RbGaF4 (P4/mmm)

This crystal was built from CsGaF4 (P4/mmm; itself a constructed crystal) by replacing Cs by Rb.

How was it computed?
The geometry is from HSE06 (VASP, 520 eV cutoff) under symmetry constraints. Values from r2SCAN (VASP) and the machine-learned potential PET-MAD-S 1.6 follow a separate relaxation.

Computing times, on virtual CPUs of a shared Intel Xeon server
Method | k-points | One run
HSE06 (VASP) | 4×4×3 | 8.5 min on 2 CPUs
r2SCAN (VASP) | 7×7×4 | 2.8 min on 1 CPU
DD-RSH-CAM (VASP) | 4×4×3 | 2.4 min on 4 CPUs
HSE06+BSE (VASP) | 7×7×4 | 5.9 min on 16 CPUs
PET-MAD-S 1.6 | n/a | under 1 s on 1 CPU
One run is the wall time to compute the 6-atom cell from scratch, at fixed geometry with those k-points, plus any analysis of its bands, orbitals and charges, which differs between methods. One run of DD-RSH-CAM (VASP) leaves out the run for its permittivity. Semilocal runs correct the energies, forces and stresses of HSE06 (VASP) for a coarse k-mesh, and a single run's time leaves them out. The time of a method with +BSE in its name includes its semilocal bands and screening, but not the run whose gap it borrows.

A machine-learned potential finds that this structure, once disturbed, distorts and gains at least 15 meV per atom. The HSE06 k-mesh is coarse, which can put its gap about 0.05 eV off.

What does the calculation predict?
Property | HSE06 | r2SCAN | PET-MAD-S 1.6
Band gap (eV) | 7.72 | 6.34 | n/a
Formation energy (eV/atom) | −2.880 | −3.011 | −3.025
Volume per atom (Å³) | 15.81 | 15.45 | 15.32
Bulk modulus (GPa) | n/a | n/a | 59

In HSE06 the gap is indirect; the conduction edge is mainly Ga s and F s. In VASP, PBEsol gives a volume per atom of 15.53 Å³ (while in GPAW it gives 15.89 Å³). The hybrid DD-RSH-CAM in the program VASP disagrees on the band gap, giving 12.06 eV. TASK in the program GPAW has no result, as it didn't converge within the allowed steps. Excitons were added by the Bethe-Salpeter equation (HSE06+BSE, in VASP), on PBEsol bands moved rigidly to the gap of HSE06. In tests, such excitons' binding energies lay up to 35% above those of published calculations. The ions are held still. In a polar crystal their screening weakens the real binding, at times severalfold if it is well under 1 eV. The equation's k-mesh and limited bands can put its refractive index 5% off, or 10% near the absorption edge. HSE06's gap is often 1 to 3 eV too narrow in a wide-gap crystal, and about 1 eV in a thin film, which puts the excitons too low by as much, and an index up to 15% too high. In HSE06+BSE, the lowest direct exciton's binding energy is 1.74 eV, the lowest bright exciton's energy is 6.43 eV and the mean refractive index at 589 nm is 1.50. The binding energy counts from the smallest direct gap, and that exciton is dark or weak.

What is known of its stability?
At 0 K, PBEsol in the program GPAW finds no imaginary vibration at the zone centre, though PET-MAD-S 1.6 finds it unstable, with imaginary vibration in a supercell of 48 atoms (down to 91i cm⁻¹).

Where are the atoms?
The crystal is tetragonal (P4/mmm). Its primitive cell in JSON:
{"lattice_angstrom": [[3.8498, 0.0, 0.0], [0.0, 3.8498, 0.0], [0.0, 0.0, 6.4017]], "species": ["F", "F", "F", "F", "Ga", "Rb"], "fractional": [[0.0, 0.5, 0.5], [0.5, 0.0, 0.5], [0.5, 0.5, 0.2123], [0.5, 0.5, 0.7877], [0.5, 0.5, 0.5], [0.0, 0.0, 0.0]]}